Relaxed structures from a DFT study of one Al atom on free-standing monolayer 1H-TaS2 with one S vacancy in the upper face

They can include metastable forms and reference structures, such as a clean host or a free molecule. Learned potentials proposed many of the starting structures, and made any amorphous part.

A slab (AlS31Ta16), relaxed in rev-vdW-DF2:
48
Lattice="13.3021 0 0 -6.6511 11.52 0 0 0 17" pbc="T T F"
S 1.675 2.94 6.031
S 4.95 8.606 6.043
S -3.273 11.507 6.035
S 3.271 11.514 6.043
S 6.651 0.01 6.136
S -1.685 2.919 6.053
S 5.011 2.902 6.083
S 8.29 2.893 6.097
S 6.644 5.74 6.094
S -0.002 5.752 6.097
S 3.335 5.761 6.137
S -4.967 8.606 6.053
S -1.67 8.639 6.104
S 1.671 8.642 6.101
S 9.966 5.759 6.16
S 0.011 0.015 6.682
Ta 1.92 1.113 7.594
Ta 11.41 1.083 7.608
Ta 0.003 3.829 7.647
Ta 6.646 9.347 7.601
Ta -3.324 9.61 7.648
Ta 3.329 9.61 7.64
Ta 4.964 1.016 7.664
Ta 8.329 0.995 7.676
Ta 3.351 3.794 7.666
Ta 6.648 3.841 7.675
Ta 9.939 3.786 7.687
Ta -1.624 6.728 7.68
Ta 1.647 6.719 7.669
Ta 5.029 6.723 7.676
Ta 8.247 6.714 7.686
Ta 0.003 9.587 7.668
S 6.64 0.008 9.208
S -1.631 2.866 9.239
S 1.635 2.871 9.239
S 0.003 5.729 9.239
S 3.328 5.754 9.21
S 9.97 5.762 9.212
S 1.672 8.643 9.242
S -4.988 8.681 9.235
S -1.687 8.655 9.232
S -3.348 11.508 9.234
S 4.994 2.891 9.256
S 8.289 2.888 9.265
S 6.64 5.743 9.267
S 4.975 8.665 9.258
S 3.332 11.505 9.262
Al 3.266 9.571 10.969

A slab (AlS31Ta16), relaxed in rev-vdW-DF2:
48
Lattice="13.3021 0 0 -6.6511 11.52 0 0 0 17" pbc="T T F"
S -1.684 2.926 6.034
S 1.668 2.941 6.024
S -4.953 8.599 6.024
S 4.939 8.605 6.025
S -3.272 11.51 6.025
S 3.276 11.516 6.036
S 6.651 0.007 6.128
S 5.003 2.903 6.066
S 8.292 2.893 6.094
S 0.002 5.749 6.082
S 6.639 5.736 6.067
S 3.324 5.761 6.128
S 9.971 5.758 6.128
S -1.663 8.64 6.089
S 1.674 8.644 6.082
S -6.641 11.515 6.701
Ta 1.917 1.109 7.584
Ta 11.408 1.095 7.587
Ta -0.004 3.844 7.635
Ta 6.635 3.849 7.647
Ta 6.65 9.306 7.583
Ta -3.321 9.598 7.631
Ta 3.32 9.601 7.635
Ta 4.972 1.021 7.654
Ta 8.326 0.993 7.659
Ta 3.35 3.8 7.656
Ta 9.955 3.814 7.66
Ta -1.629 6.721 7.66
Ta 1.636 6.736 7.664
Ta 5.035 6.719 7.657
Ta 8.253 6.705 7.654
Ta 0.016 9.571 7.66
S 6.645 0.006 9.201
S -1.649 2.865 9.248
S 1.628 2.874 9.226
S 4.993 2.896 9.243
S 0.003 5.738 9.229
S 6.64 5.748 9.243
S 3.325 5.76 9.194
S 9.969 5.763 9.201
S 1.684 8.649 9.229
S -4.984 8.665 9.218
S -1.68 8.65 9.216
S 4.976 8.674 9.225
S -3.344 11.504 9.219
S 3.346 11.515 9.247
S 8.293 2.893 9.253
Al 9.883 1.975 10.976

A slab (AlS31Ta16), relaxed in rev-vdW-DF2:
48
Lattice="13.3021 0 0 -6.6511 11.52 0 0 0 17" pbc="T T F"
S 1.672 2.931 6.673
S 11.633 2.877 6.716
S -0.007 5.75 6.746
S 8.305 8.645 6.717
S -3.283 11.51 6.668
S 6.654 0.007 6.811
S 5.008 2.896 6.76
S 8.292 2.872 6.774
S 3.332 5.763 6.81
S 6.628 5.76 6.766
S 9.963 5.758 6.797
S -1.677 8.638 6.751
S 1.68 8.646 6.786
S 4.948 8.623 6.777
S 3.291 11.495 6.777
S 0.024 0.022 6.892
Ta 1.816 1.046 8.184
Ta 4.939 0.987 8.321
Ta 11.557 0.963 8.261
Ta 0.001 3.811 8.293
Ta 3.326 3.786 8.324
Ta 9.97 3.786 8.323
Ta 6.646 3.851 8.342
Ta -1.618 6.734 8.326
Ta 1.628 6.723 8.34
Ta 8.263 6.735 8.322
Ta 6.611 9.534 8.257
Ta -3.35 9.62 8.29
Ta -0.007 9.565 8.338
Ta 8.336 0.975 8.354
Ta 5.008 6.722 8.358
Ta 3.313 9.589 8.376
S 9.965 5.759 9.85
S 3.256 0.001 9.863
S 6.617 0.005 9.871
S -1.636 2.833 9.868
S 1.623 2.824 9.863
S 4.988 2.882 9.902
S 8.297 2.893 9.908
S -0.018 5.711 9.895
S 3.31 5.733 9.879
S 6.651 5.75 9.918
S -1.717 8.649 9.887
S 1.647 8.63 9.922
S -5.02 8.695 9.862
S 4.935 8.593 10.037
S 3.251 11.497 10.038
Al 5.436 10.82 10.332

A slab (AlS31Ta16), relaxed in rev-vdW-DF2:
48
Lattice="13.3021 0 0 -6.6511 11.52 0 0 0 17" pbc="T T F"
Al 11.852 0.835 6.163
S 9.976 0.01 7.612
S 1.659 2.914 7.574
S 4.998 2.897 7.607
S 8.295 2.89 7.625
S 11.63 2.875 7.611
S 0.003 5.742 7.62
S 6.642 5.743 7.607
S -4.97 8.618 7.571
S -1.671 8.645 7.623
S 1.68 8.647 7.62
S 4.958 8.626 7.575
S -3.297 11.515 7.572
S 6.658 0.016 7.664
S 9.965 5.747 7.663
S 3.332 5.756 7.658
S 13.27 0.019 8.125
Ta 4.955 1.012 9.191
Ta 8.345 1.003 9.213
Ta 1.877 1.077 9.152
Ta 0.006 3.833 9.19
Ta 3.332 3.788 9.188
Ta 6.647 3.843 9.186
Ta 9.955 3.791 9.212
Ta -1.637 6.721 9.192
Ta 1.635 6.736 9.191
Ta 5.036 6.741 9.188
Ta 8.253 6.724 9.192
Ta 6.66 9.355 9.152
Ta -3.334 9.605 9.177
Ta 0.012 9.576 9.193
Ta 3.335 9.597 9.191
Ta 11.416 1.09 9.319
S 6.64 0.008 10.729
S 3.329 5.757 10.72
S 9.965 5.766 10.729
S -1.641 2.916 10.837
S 1.633 2.869 10.778
S 4.995 2.894 10.77
S 8.292 2.893 10.776
S 0.002 5.743 10.762
S 6.643 5.747 10.77
S -1.679 8.65 10.751
S 1.679 8.646 10.763
S -4.984 8.66 10.769
S 4.983 8.67 10.778
S -3.34 11.507 10.768
S 3.306 11.483 10.837

A slab (AlS31Ta16), relaxed in rev-vdW-DF2:
48
Lattice="13.3021 0 0 -6.6511 11.52 0 0 0 17" pbc="T T F"
Al -0.005 1.652 6.181
S 9.949 0.001 7.607
S 1.667 2.902 7.58
S 5.003 2.894 7.628
S 8.29 2.894 7.63
S 11.624 2.901 7.578
S 6.645 5.742 7.612
S 0.001 5.75 7.626
S -4.956 8.615 7.584
S -1.675 8.643 7.643
S 1.678 8.645 7.641
S 4.95 8.617 7.583
S -3.304 11.519 7.609
S 6.647 0.011 7.679
S 3.336 5.747 7.679
S 9.961 5.75 7.676
S -0.003 0.026 8.191
Ta 4.958 1.009 9.214
Ta 8.341 1.01 9.214
Ta 1.911 1.077 9.239
Ta 11.391 1.08 9.236
Ta -0.007 3.848 9.192
Ta 3.354 3.79 9.222
Ta 9.942 3.796 9.222
Ta 6.646 3.853 9.202
Ta -1.642 6.715 9.206
Ta 1.643 6.723 9.208
Ta 5.05 6.729 9.204
Ta 8.247 6.722 9.202
Ta 6.654 9.337 9.15
Ta -3.328 9.602 9.2
Ta 0.007 9.577 9.21
Ta 3.338 9.612 9.199
S 6.648 0.007 10.744
S 3.335 5.759 10.742
S 9.96 5.762 10.741
S -1.637 2.894 10.8
S 1.621 2.893 10.801
S 5.003 2.896 10.795
S 8.29 2.897 10.792
S -0.001 5.742 10.772
S 6.646 5.749 10.793
S -1.677 8.642 10.768
S 1.681 8.645 10.771
S -4.987 8.662 10.78
S 4.983 8.667 10.782
S -3.317 11.494 10.819
S 3.312 11.497 10.818

A slab (AlS31Ta16), relaxed in rev-vdW-DF2:
48
Lattice="13.3021 0 0 -6.6511 11.52 0 0 0 17" pbc="T T F"
Al 1.408 0.817 6.162
S 1.635 2.855 7.615
S 4.965 2.873 7.621
S 8.256 2.88 7.609
S 11.601 2.899 7.574
S -0.031 5.722 7.616
S 6.616 5.725 7.603
S -1.71 8.63 7.624
S 1.645 8.628 7.619
S 4.935 8.602 7.573
S 8.308 8.605 7.577
S -3.363 11.513 7.618
S 3.26 11.499 7.569
S 6.606 0.001 7.665
S 3.303 5.727 7.665
S 9.933 5.741 7.659
S 13.298 0.001 8.126
Ta 11.393 1.067 9.149
Ta 4.924 0.986 9.213
Ta 8.32 0.992 9.191
Ta -0.045 3.816 9.189
Ta 3.314 3.772 9.214
Ta 6.609 3.829 9.187
Ta 9.928 3.772 9.186
Ta -1.66 6.706 9.187
Ta 1.61 6.71 9.192
Ta 5.017 6.712 9.192
Ta 8.227 6.713 9.187
Ta 6.623 9.338 9.155
Ta -3.359 9.573 9.192
Ta -0.024 9.558 9.19
Ta 3.311 9.596 9.174
Ta 1.849 1.069 9.326
S 3.302 5.748 10.728
S 9.935 5.742 10.714
S -0.028 11.51 10.726
S 1.598 2.901 10.838
S 4.971 2.875 10.782
S 8.261 2.876 10.766
S 11.624 2.857 10.774
S -0.034 5.726 10.762
S 6.617 5.729 10.773
S -1.706 8.626 10.755
S 1.653 8.634 10.752
S 4.949 8.647 10.77
S 8.285 8.643 10.777
S -3.34 11.461 10.837
S 3.306 11.491 10.768

A slab (AlS31Ta16), relaxed in rev-vdW-DF2:
48
Lattice="13.3021 0 0 -6.6511 11.52 0 0 0 17" pbc="T T F"
Al 5.218 10.698 6.183
S 9.946 -0.001 7.577
S 1.659 2.921 7.583
S 4.996 2.891 7.61
S 8.285 2.892 7.628
S 11.619 2.903 7.605
S -0.001 5.742 7.641
S 6.642 5.737 7.626
S -1.675 8.646 7.643
S 1.667 8.641 7.626
S 4.966 8.622 7.578
S 8.322 8.618 7.608
S -3.292 11.501 7.585
S 6.648 0.015 7.675
S 3.337 5.754 7.678
S 9.961 5.755 7.678
S 6.622 11.507 8.192
Ta 4.95 1.015 9.202
Ta 8.329 1.012 9.22
Ta 1.888 1.085 9.151
Ta 11.406 1.115 9.233
Ta -0.008 3.82 9.198
Ta 3.345 3.779 9.203
Ta 6.632 3.835 9.202
Ta 9.941 3.789 9.213
Ta -1.646 6.722 9.209
Ta 1.647 6.731 9.207
Ta 5.042 6.717 9.22
Ta 8.252 6.717 9.213
Ta 6.67 9.323 9.236
Ta -3.334 9.598 9.199
Ta 0.01 9.583 9.205
Ta 3.312 9.599 9.191
S 6.638 0.011 10.741
S 3.328 5.748 10.741
S 9.964 5.757 10.744
S -1.654 2.901 10.817
S 1.632 2.869 10.782
S 4.991 2.887 10.793
S 8.283 2.89 10.792
S 0 5.739 10.77
S 6.64 5.736 10.794
S -4.966 8.643 10.817
S -1.675 8.648 10.768
S 1.674 8.646 10.771
S 4.953 8.666 10.798
S -3.348 11.504 10.779
S 3.322 11.488 10.796

A slab (AlS31Ta16), relaxed in rev-vdW-DF2:
48
Lattice="13.3021 0 0 -6.6511 11.52 0 0 0 17" pbc="T T F"
S -1.653 3.195 6.679
S 3.073 11.379 6.679
S 8.256 2.93 6.942
S 6.575 0.014 7.027
S 1.68 2.863 7.006
S 4.982 2.904 7.039
S -3.361 5.844 7.027
S 0.02 5.835 6.968
S 6.642 5.779 7.038
S 1.623 8.61 6.968
S -1.703 8.68 7.029
S 5.026 8.659 7.005
S 3.354 5.76 7.077
S -4.98 8.686 7.053
S -3.347 11.515 7.053
S 13.267 0.037 7.439
Ta 11.239 1.209 7.796
Ta 8.283 1.016 8.49
Ta 0.042 3.931 8.472
Ta 9.927 3.864 8.49
Ta 3.284 9.543 8.471
Ta 4.942 1.011 8.625
Ta 3.338 3.803 8.62
Ta 6.654 3.855 8.595
Ta 1.658 6.74 8.589
Ta -1.639 6.752 8.576
Ta 5.041 6.753 8.62
Ta 8.261 6.759 8.624
Ta -0.001 9.589 8.576
Ta 1.85 1.038 8.688
Ta 6.691 9.424 8.687
Ta -3.306 9.605 8.651
S 10.163 0.042 9.856
S 11.71 2.723 9.856
S 6.701 0.02 10.108
S 8.354 2.873 10.105
S -3.304 5.732 10.109
S 0 5.732 10.131
S 3.333 5.773 10.141
S 1.702 8.68 10.131
S 1.57 2.91 10.191
S 5.012 2.908 10.188
S 6.653 5.75 10.188
S -1.64 8.644 10.183
S 4.931 8.73 10.191
Al 12.531 0.462 10.321
S -4.957 8.645 10.256
S -3.299 11.515 10.257

A slab (AlS31Ta16), relaxed in rev-vdW-DF2:
48
Lattice="13.3021 0 0 -6.6511 11.52 0 0 0 17" pbc="T T F"
S -0.979 3.116 6.13
S 1.883 2.793 7.047
S -0.01 5.932 7.133
S -3.224 11.426 7.205
S 5.105 2.864 7.302
S 3.386 5.751 7.315
S 8.318 8.589 7.344
S -1.65 8.654 7.291
S 1.715 8.68 7.34
S 6.766 0.004 7.373
S 6.671 5.715 7.411
S 4.954 8.657 7.422
Ta 10.721 2.36 7.542
S 8.366 2.839 7.468
S 9.947 5.653 7.502
S 10.231 0.02 7.611
Ta 0.059 3.836 8.306
Ta 2.003 1.028 8.749
Ta 3.384 3.774 8.807
Ta 1.682 6.712 8.814
Ta 5.014 0.965 8.867
Ta -1.67 6.78 8.857
Ta -3.289 9.569 8.892
Ta -0.001 9.573 8.905
Ta 6.617 3.816 8.994
Ta 5.042 6.672 8.952
Ta 8.257 6.706 9.019
Ta 6.695 9.221 9.004
Ta 8.226 0.865 9.1
Ta 3.249 9.473 9.07
Ta 9.586 3.996 9.4
Al 11.326 0.638 9.668
S -6.548 11.462 9.823
S -1.625 2.861 9.857
S 1.526 2.9 10.186
S -0.036 5.564 10.189
S 3.26 5.67 10.397
S -3.321 11.516 10.447
S 4.915 2.838 10.483
S 1.571 8.499 10.516
S -1.649 8.628 10.465
S -0.113 11.45 10.532
S 6.6 5.712 10.577
S -4.93 8.614 10.594
S 4.941 8.566 10.6
S -3.243 5.939 10.652
S 8.122 2.757 10.762
S 3.087 11.322 10.87

A slab (AlS31Ta16), relaxed in rev-vdW-DF2:
48
Lattice="13.3021 0 0 -6.6511 11.52 0 0 0 17" pbc="T T F"
S 3.088 11.323 6.129
S 8.122 2.759 6.239
S 6.6 5.712 6.423
S -3.243 5.937 6.35
S -4.927 8.614 6.406
S 4.94 8.565 6.399
S 4.915 2.838 6.518
S 1.572 8.498 6.484
S -1.648 8.628 6.535
S -0.112 11.451 6.469
S 3.26 5.67 6.603
S -3.321 11.516 6.553
S 1.525 2.901 6.815
S -0.035 5.562 6.811
S -1.625 2.86 7.15
S -6.549 11.461 7.181
Al 11.325 0.637 7.334
Ta 9.586 3.994 7.605
Ta 8.228 0.866 7.901
Ta 3.247 9.474 7.931
Ta 6.619 3.816 8.006
Ta 5.042 6.672 8.048
Ta 8.257 6.705 7.981
Ta 6.693 9.219 7.993
Ta 5.014 0.965 8.134
Ta -1.669 6.778 8.142
Ta -3.289 9.569 8.108
Ta 0.001 9.573 8.095
Ta 3.384 3.774 8.193
Ta 1.682 6.712 8.186
Ta 2.004 1.029 8.252
Ta 0.058 3.836 8.697
S 10.23 0.018 9.391
Ta 10.719 2.357 9.46
S 8.365 2.839 9.535
S 9.948 5.655 9.499
S 6.766 0.004 9.626
S 6.671 5.715 9.59
S 4.955 8.658 9.577
S 5.105 2.864 9.698
S 3.386 5.752 9.685
S 8.318 8.59 9.655
S -1.649 8.653 9.708
S 1.715 8.68 9.66
S -3.224 11.425 9.795
S -0.011 5.932 9.868
S 1.883 2.793 9.954
S -0.979 3.116 10.871

A slab (AlS31Ta16), relaxed in rev-vdW-DF2:
48
Lattice="13.3021 0 0 -6.6511 11.52 0 0 0 17" pbc="T T F"
S -6.058 11.177 6.367
Al 12.117 0.684 6.902
S 3.447 0.035 7.145
S 8.344 8.517 7.145
S 1.617 2.891 7.153
S 0 5.762 7.24
S 3.34 5.751 7.2
S -1.612 8.611 7.203
S 1.661 8.639 7.239
S 4.956 8.673 7.153
S 6.712 0.04 7.261
S 4.971 2.899 7.276
S 8.316 2.879 7.316
S 9.972 5.687 7.261
S 6.626 5.765 7.276
S 9.996 0.011 7.383
S 11.639 2.858 7.383
Ta 1.581 0.826 8.529
Ta 6.726 9.737 8.529
Ta -3.318 9.595 8.675
Ta 5.036 0.959 8.813
Ta 0.049 3.895 8.835
Ta 3.257 3.862 8.781
Ta -1.69 6.703 8.801
Ta 1.698 6.7 8.789
Ta 8.339 6.68 8.813
Ta 4.935 6.768 8.781
Ta 3.303 9.53 8.835
Ta 0.002 9.632 8.801
Ta 8.307 1 8.922
Ta 6.672 3.827 8.854
Ta 9.938 3.826 8.922
Ta 11.346 1.13 9.394
S 3.174 0.019 10.197
S 8.221 8.762 10.198
S 1.597 2.691 10.263
S -1.707 8.666 10.315
S 5.119 8.791 10.263
S 4.909 2.887 10.352
S -3.343 5.803 10.426
S 0.011 5.8 10.373
S 3.329 5.757 10.37
S 6.606 5.825 10.352
S 1.634 8.611 10.373
S -0.046 11.513 10.426
S 8.264 2.909 10.484
S -1.598 3.05 10.633
S 3.211 11.379 10.633

A slab (AlS31Ta16), relaxed in rev-vdW-DF2:
48
Lattice="13.3021 0 0 -6.6511 11.52 0 0 0 17" pbc="T T F"
S 1.628 2.876 6.71
S 11.585 2.936 6.667
S -0.025 5.754 6.743
S 1.641 8.639 6.743
S 4.96 8.646 6.71
S 3.236 11.514 6.668
S 6.608 0.007 6.803
S 4.962 2.877 6.764
S 8.249 2.901 6.75
S 3.304 5.755 6.789
S 6.626 5.758 6.763
S 9.934 5.769 6.803
S 8.318 8.624 6.773
S -1.717 8.653 6.784
S -3.327 11.498 6.773
S 13.229 0.024 6.894
Ta 11.445 1.058 8.181
Ta 1.708 0.959 8.253
Ta 4.945 0.985 8.349
Ta 8.323 0.995 8.317
Ta -0.035 3.811 8.288
Ta 3.294 3.789 8.319
Ta 6.62 3.84 8.337
Ta 9.937 3.79 8.317
Ta -1.655 6.721 8.332
Ta 1.601 6.738 8.322
Ta 5.003 6.745 8.318
Ta 8.256 6.717 8.349
Ta 6.661 9.534 8.251
Ta -0.013 9.567 8.332
Ta 3.319 9.62 8.286
Ta -3.345 9.594 8.372
S 6.646 0.004 9.869
S 10.003 0.003 9.856
S 1.595 2.829 9.864
S 11.634 2.832 9.858
S 4.959 2.898 9.909
S 8.271 2.888 9.901
S -0.016 5.716 9.887
S 9.955 5.737 9.871
S 3.3 5.758 9.85
S 6.605 5.75 9.91
S -1.682 8.634 9.912
S 1.679 8.651 9.886
S 4.984 8.698 9.862
S 8.334 8.592 10.027
S -3.289 11.5 10.028
Al -5.469 10.82 10.333

A slab (AlS31Ta16), relaxed in rev-vdW-DF2:
48
Lattice="13.3021 0 0 -6.6511 11.52 0 0 0 17" pbc="T T F"
Al -5.226 10.697 6.181
S -1.668 2.923 7.58
S 1.674 2.899 7.608
S 5.007 2.89 7.625
S 8.292 2.893 7.616
S 0.004 5.741 7.637
S 6.651 5.739 7.625
S -4.974 8.622 7.583
S -1.665 8.641 7.633
S 1.681 8.646 7.637
S 4.978 8.62 7.608
S -3.303 11.516 7.583
S 3.286 11.503 7.58
S 6.646 0.015 7.677
S 3.337 5.754 7.681
S 9.961 5.757 7.677
S -6.629 11.507 8.187
Ta 11.412 1.091 9.146
Ta 4.967 1.011 9.221
Ta 8.353 1.011 9.202
Ta 1.892 1.109 9.24
Ta 0 3.821 9.197
Ta 3.357 3.786 9.215
Ta 6.652 3.839 9.202
Ta 9.952 3.78 9.202
Ta -1.638 6.721 9.206
Ta 1.644 6.731 9.21
Ta 5.05 6.72 9.215
Ta 8.259 6.713 9.221
Ta 6.637 9.327 9.24
Ta -3.308 9.59 9.196
Ta 0.012 9.578 9.206
Ta 3.341 9.61 9.197
S 6.657 0.01 10.739
S 9.971 5.75 10.739
S 3.332 5.756 10.744
S -1.642 2.87 10.779
S 1.643 2.9 10.819
S 5.01 2.889 10.797
S 8.3 2.888 10.787
S 0.001 5.737 10.773
S 6.654 5.737 10.797
S -1.669 8.644 10.766
S 4.961 8.647 10.819
S -4.958 8.658 10.801
S 1.683 8.65 10.773
S -3.326 11.485 10.801
S 3.345 11.507 10.779

A slab (AlS31Ta16), relaxed in rev-vdW-DF2:
48
Lattice="13.3021 0 0 -6.6511 11.52 0 0 0 17" pbc="T T F"
S -1.65 2.913 6.181
S 1.636 2.881 6.216
S 4.996 2.899 6.206
S 8.289 2.903 6.205
S 6.646 5.749 6.204
S 0.004 5.752 6.228
S -4.962 8.655 6.181
S -1.671 8.66 6.23
S 1.679 8.659 6.228
S 4.958 8.678 6.2
S -3.343 11.516 6.217
S 3.329 11.5 6.204
S 6.644 0.023 6.257
S 3.332 5.761 6.258
S 9.969 5.77 6.254
Ta 4.954 1.026 7.796
Ta 8.334 1.025 7.777
Ta 1.894 1.097 7.847
Ta 11.414 1.129 7.766
Ta -0.003 3.833 7.8
Ta 3.35 3.79 7.795
Ta 6.639 3.847 7.796
Ta 9.947 3.804 7.785
Ta -1.64 6.735 7.789
Ta 1.65 6.743 7.791
Ta 5.047 6.728 7.777
Ta 8.258 6.73 7.785
Ta 6.676 9.336 7.763
Ta -3.328 9.61 7.799
Ta 0.013 9.594 7.793
Ta 3.316 9.611 7.808
S 13.279 0 8.806
S 6.654 0.028 9.322
S 3.342 5.766 9.32
S 9.966 5.768 9.321
S 9.951 0.012 9.421
S -1.679 2.915 9.394
S 1.664 2.933 9.415
S 5.002 2.903 9.387
S 8.291 2.905 9.369
S 6.647 5.749 9.372
S 0.004 5.754 9.358
S -4.976 8.631 9.391
S 4.971 8.634 9.42
S -1.671 8.658 9.356
S 1.672 8.654 9.372
S -3.287 11.514 9.414
Al 5.22 10.71 10.819
